Relaxed surfaces of Cu3RbSe2 (R-3m)

Miller indices refer to the conventional cell with roughly a = 4.1 Å, c = 28.6 Å. A slab's termination, or an adsorbate's site, needn't be the most stable one. Unless it was free, the lattice is the bulk crystal's, which may come from another functional.

A (11-20) slab (18 Cu, 6 Rb and 12 Se atoms), relaxed in r2SCAN+rVV10 with the first 12 atoms held:
36
Lattice="7.0757 0 0 2.3586 9.236 0 0 0 26.1129" pbc="T T F"
Cu 0 0 12.035
Cu 2.359 1.696 12.035
Se 7.076 2.235 12.035
Rb 4.717 4.618 12.035
Se 2.359 7.001 12.035
Cu 7.076 7.54 12.035
Cu 3.538 0 14.078
Cu 5.896 1.696 14.078
Se 3.538 2.235 14.078
Rb 1.179 4.618 14.078
Se 5.896 7.001 14.078
Cu 3.538 7.54 14.078
Rb 4.717 4.618 7.408
Se 7.093 2.241 7.935
Se 2.341 6.995 7.935
Cu 0 0 7.996
Cu 1.408 1.189 9.675
Cu 8.027 8.047 9.675
Rb 1.179 4.618 9.856
Cu 5.952 1.437 9.955
Se 3.614 2.238 9.989
Se 5.82 6.998 9.989
Cu 3.483 7.799 9.955
Cu 3.538 0 10.321
Cu 0 0 15.792
Se 7.152 2.238 16.124
Se 2.282 6.998 16.124
Cu 2.414 1.437 16.157
Cu 7.021 7.799 16.157
Rb 4.717 4.618 16.257
Cu 4.946 1.189 16.438
Cu 4.489 8.047 16.438
Cu 3.538 0 18.117
Se 3.555 2.241 18.178
Se 5.879 6.995 18.178
Rb 1.179 4.618 18.705

A (11-23) slab (36 Cu, 12 Rb and 24 Se atoms), relaxed in r2SCAN+rVV10 with the first 26 atoms held:
72
Lattice="9.5324 0 0 1.7507 14.0428 0 0 0 27.8664" pbc="T T F"
Rb 3.891 5.457 11.939
Rb 4.766 12.478 11.939
Se 5.616 0.488 12.453
Se 6.492 7.51 12.453
Cu 6.431 2.764 12.57
Cu 7.306 9.785 12.57
Cu 7.782 0.218 12.936
Cu 8.657 7.24 12.936
Cu 10.008 4.694 13.302
Cu 10.884 11.716 13.302
Se 1.29 6.97 13.419
Se 2.165 13.991 13.419
Rb 3.015 2.001 13.933
Rb 3.891 9.022 13.933
Se 5.616 4.053 14.448
Se 6.492 11.075 14.448
Cu 6.431 6.329 14.564
Cu 7.306 13.35 14.564
Cu 7.782 3.784 14.93
Cu 8.657 10.805 14.93
Cu 9.133 1.238 15.297
Cu 10.008 8.26 15.297
Se 9.947 3.514 15.413
Se 10.823 10.535 15.413
Rb 3.015 5.566 15.928
Rb 3.891 12.588 15.928
Rb 9.659 10.817 8.055
Se 6.52 0.257 8.462
Se 7.533 7.512 8.498
Cu 8.685 0.154 9.033
Rb 3.704 2.232 9.022
Cu 9.656 7.161 9.037
Rb 4.745 9.088 9.34
Se 2.3 6.785 9.424
Se 3.074 13.802 9.435
Cu 7.21 1.723 10.281
Se 6.493 4.006 10.469
Cu 8.214 8.669 10.525
Se 7.369 11.037 10.504
Cu 7.598 6.2 10.58
Cu 8.417 13.268 10.644
Cu 10.164 5.618 10.888
Cu 10.971 12.702 10.956
Cu 0.192 1.123 11.216
Cu 1.18 8.078 11.217
Cu 8.582 3.66 11.262
Se 2.116 10.346 11.349
Se 1.286 3.32 11.419
Cu 9.41 10.729 11.475
Cu 7.029 0.294 16.391
Se 5.62 7.703 16.448
Se 4.79 0.677 16.517
Cu 5.726 2.946 16.65
Cu 7.856 7.363 16.604
Cu 6.715 9.9 16.65
Cu 7.219 12.364 16.91
Cu 6.275 5.406 16.979
Cu 9.772 11.798 17.222
Cu 8.225 2.354 17.341
Cu 8.84 4.823 17.287
Se 9.946 7.017 17.398
Se 10.821 14.029 17.362
Cu 9.229 9.301 17.586
Se 4.607 4.238 18.443
Se 5.583 11.264 18.431
Rb 2.161 1.936 18.526
Cu 6.782 3.862 18.83
Rb 3.202 8.792 18.845
Cu 7.753 10.869 18.833
Se 8.906 3.511 19.368
Se 9.919 10.767 19.404
Rb 6.78 0.206 19.811

A (10-11) slab (24 Cu, 8 Rb and 16 Se atoms), relaxed in r2SCAN+rVV10 with the first 22 atoms held:
48
Lattice="8.1704 0 0 -2.0426 9.311 0 0 0 29.9375" pbc="T T F"
Cu 2.043 7.928 12.259
Cu 6.128 7.928 12.259
Se 2.043 2.665 12.931
Se 6.128 2.665 12.931
Cu 2.043 0.448 13.214
Cu 6.128 0.448 13.214
Se 0 7.542 13.497
Se 4.085 7.542 13.497
Cu 0 2.279 14.169
Cu 4.085 2.279 14.169
Rb 2.043 5.328 14.969
Rb 6.128 5.328 14.969
Cu 0 8.376 15.768
Cu 4.085 8.376 15.768
Se 0 3.113 16.44
Se 4.085 3.113 16.44
Cu 0 0.896 16.723
Cu 4.085 0.896 16.723
Se 2.043 7.99 17.007
Se 6.128 7.99 17.007
Cu 2.043 2.728 17.678
Cu 6.128 2.728 17.678
Rb 2.089 4.305 7.662
Se 4.092 2.241 9.325
Se -0.025 2.467 9.339
Se 2.052 7.132 9.943
Se 6.138 7.362 9.897
Cu 4.079 0.113 9.959
Cu 0.007 0.317 9.986
Cu 2.037 1.845 10.562
Cu 6.125 1.82 10.58
Cu -0.001 8.411 10.807
Cu 4.091 8.398 10.789
Rb 4.173 4.862 11.291
Rb -0.064 4.911 11.383
Rb 0.064 5.744 18.555
Rb 3.997 5.793 18.646
Cu 0.001 2.245 19.13
Cu 4.079 2.257 19.148
Cu 2.045 8.835 19.357
Cu 6.134 8.81 19.375
Cu 2.036 1.028 19.952
Cu 6.134 1.231 19.978
Se 2.033 3.294 20.04
Se 6.119 3.524 19.994
Se 0.025 8.189 20.599
Se 4.079 8.414 20.612
Rb 6.081 6.35 22.276

A (10-10) slab (27 Cu, 9 Rb and 18 Se atoms), relaxed in r2SCAN+rVV10 with the first 18 atoms held:
54
Lattice="4.0852 0 0 0 27.7081 0 0 0 27.6929" pbc="T T F"
Cu 0 1.696 12.667
Se 0 7.001 12.667
Cu 0 9.236 12.667
Se 0 11.471 12.667
Cu 0 16.776 12.667
Rb 0 23.09 12.667
Rb 2.043 4.618 13.846
Cu 2.043 10.932 13.846
Se 2.043 16.237 13.846
Cu 2.043 18.472 13.846
Se 2.043 20.707 13.846
Cu 2.043 26.012 13.846
Cu 0 0 15.026
Se 0 2.235 15.026
Cu 0 7.54 15.026
Rb 0 13.854 15.026
Cu 0 20.168 15.026
Se 0 25.473 15.026
Rb 0 13.964 7.848
Se 2.043 7.337 9.112
Se 2.043 11.794 9.065
Rb 2.043 23.102 9.098
Cu 2.043 9.583 9.588
Rb 0 4.649 9.982
Cu 0 8.282 10.131
Cu 0 11.003 10.245
Se 0 16.38 10.212
Se 0 20.869 10.256
Cu 0 18.641 10.701
Cu 2.043 17.408 11.322
Cu 2.043 20.07 11.442
Se 2.043 25.608 11.385
Se 2.043 2.378 11.459
Cu 2.043 7.716 11.543
Rb 2.043 13.89 11.539
Cu 2.043 0.156 11.849
Cu 0 26.628 12.527
Cu 0 10.304 15.26
Cu 2.043 9.034 15.802
Cu 2.043 1.842 16.228
Se 2.043 6.83 16.189
Se 2.043 11.278 16.227
Cu 2.043 16.832 16.327
Cu 2.043 19.594 16.454
Rb 2.043 23.22 16.756
Cu 0 18.324 17.026
Se 0 16.129 17.361
Se 0 20.57 17.415
Cu 0 26.603 17.475
Cu 0 1.708 17.697
Rb 0 5.389 18.337
Cu 2.043 0.44 18.375
Se 2.043 25.949 18.525
Se 2.043 2.711 18.589

A (10-10) slab (27 Cu, 9 Rb and 18 Se atoms), relaxed in r2SCAN+rVV10 with the first 18 atoms held:
54
Lattice="4.0852 0 0 0 27.7081 0 0 0 27.6929" pbc="T T F"
Cu 0 1.696 12.667
Se 0 7.001 12.667
Cu 0 9.236 12.667
Se 0 11.471 12.667
Cu 0 16.776 12.667
Rb 0 23.09 12.667
Rb 2.043 4.618 13.846
Cu 2.043 10.932 13.846
Se 2.043 16.237 13.846
Cu 2.043 18.472 13.846
Se 2.043 20.707 13.846
Cu 2.043 26.012 13.846
Cu 0 0 15.026
Se 0 2.235 15.026
Cu 0 7.54 15.026
Rb 0 13.854 15.026
Cu 0 20.168 15.026
Se 0 25.473 15.026
Rb 0 13.961 7.849
Se 2.043 7.331 9.111
Se 2.043 11.789 9.067
Rb 2.043 23.084 9.086
Cu 2.043 9.578 9.592
Rb 0 4.655 9.98
Cu 0 8.28 10.131
Cu 0 10.997 10.247
Se 0 16.378 10.211
Se 0 20.869 10.259
Cu 0 18.64 10.71
Cu 2.043 17.407 11.32
Cu 2.043 20.062 11.445
Se 2.043 25.607 11.377
Se 2.043 2.37 11.455
Cu 2.043 7.712 11.542
Rb 2.043 13.892 11.536
Cu 2.043 0.149 11.842
Cu 0 26.604 12.531
Cu 0 10.304 15.256
Cu 2.043 9.033 15.794
Cu 2.043 1.856 16.238
Se 2.043 6.829 16.187
Se 2.043 11.277 16.227
Cu 2.043 16.856 16.313
Cu 2.043 19.617 16.445
Rb 2.043 23.258 16.807
Cu 0 18.349 17.032
Se 0 16.152 17.351
Se 0 20.598 17.415
Cu 0 26.7 17.485
Cu 0 1.809 17.706
Cu 2.043 0.54 18.422
Rb 0 5.493 18.396
Se 2.043 26.045 18.513
Se 2.043 2.815 18.583

A (01-15) slab (30 Cu, 10 Rb and 20 Se atoms), relaxed in r2SCAN+rVV10 with the first 26 atoms held:
60
Lattice="8.1704 0 0 2.0426 10.9578 0 0 0 30.8099" pbc="T T F"
Rb 4.085 2.623 12.423
Rb 8.17 2.623 12.423
Se 2.043 5.266 12.711
Se 6.128 5.266 12.711
Cu 2.043 9.849 12.838
Cu 6.128 9.849 12.838
Cu 2.043 7.15 13.914
Cu 6.128 7.15 13.914
Cu 2.043 4.452 14.99
Cu 6.128 4.452 14.99
Se 2.043 9.034 15.117
Se 6.128 9.034 15.117
Rb 2.043 0.72 15.405
Rb 6.128 0.72 15.405
Se 4.085 3.363 15.693
Se 8.17 3.363 15.693
Cu 4.085 7.945 15.82
Cu 8.17 7.945 15.82
Cu 4.085 5.247 16.896
Cu 8.17 5.247 16.896
Cu 4.085 2.548 17.971
Cu 8.17 2.548 17.971
Se 4.085 7.13 18.099
Se 8.17 7.13 18.099
Rb 2.043 9.774 18.387
Rb 6.128 9.774 18.387
Rb 6.169 4.479 9.002
Se 8.168 1.531 9.105
Rb 2.015 4.534 9.06
Se 4.079 1.926 9.189
Se 4.169 7.282 9.759
Se 8.093 7.284 9.765
Cu 2.12 0.998 10.047
Cu 6.042 1.002 10.045
Cu 2.038 10.502 10.428
Cu 2.047 7.932 10.621
Cu 4.119 9.103 11.138
Cu 8.143 9.091 11.16
Cu 6.126 7.65 11.297
Cu 4.035 6.4 12.004
Cu 8.218 6.406 12.016
Se 2.086 0.076 12.292
Se 6.085 0.078 12.288
Se 1.999 1.363 18.518
Se 6.171 1.361 18.522
Cu 2.093 5.997 18.806
Cu 6.08 5.99 18.794
Cu 8.172 4.747 19.513
Cu 6.156 3.305 19.65
Cu 2.009 3.293 19.672
Cu 4.081 4.464 20.189
Cu 4.09 1.895 20.382
Cu 1.966 0.441 20.763
Cu 6.214 0.437 20.765
Se 6.205 5.113 21.045
Se 1.959 5.114 21.051
Se 2.049 10.471 21.621
Rb 4.112 7.863 21.75
Se 6.13 10.866 21.705
Rb 8.129 7.917 21.808

A (11-26) slab (18 Cu, 6 Rb and 12 Se atoms), relaxed in r2SCAN+rVV10 with the first 14 atoms held:
36
Lattice="7.0757 0 0 2.3586 10.0992 0 0 0 27.0482" pbc="T T F"
Se 5.896 6.359 11.626
Se 2.359 1.445 11.686
Cu 7.076 1.938 11.904
Cu 2.359 3.489 12.59
Rb 3.538 8.539 12.59
Cu 4.717 5.04 13.276
Se 2.359 5.533 13.494
Se 5.896 0.619 13.554
Cu 3.538 1.112 13.772
Cu 5.896 2.663 14.458
Rb 7.076 7.713 14.458
Cu 1.179 4.214 15.144
Se 5.896 4.707 15.362
Se 4.717 9.892 15.422
Se 2.387 3.304 8.055
Rb 0.953 0.334 8.262
Cu 2.282 5.332 8.97
Se 2.392 7.426 9.79
Se 5.83 2.253 9.862
Cu 0.918 3.414 9.961
Cu 3.498 3.041 10.163
Rb 6.867 9.334 10.44
Cu 5.838 4.175 11.046
Cu 3.659 5.513 10.974
Cu 8.257 5.71 11.293
Cu 7.074 0.442 15.755
Cu 2.417 1.977 16.002
Cu 4.596 0.64 16.074
Rb 3.747 6.917 16.608
Cu 4.757 3.111 16.885
Cu 7.337 2.738 17.088
Se 2.425 3.9 17.186
Se 8.221 8.826 17.259
Cu 5.973 0.82 18.079
Rb 7.303 5.818 18.786
Se 5.868 2.848 18.994
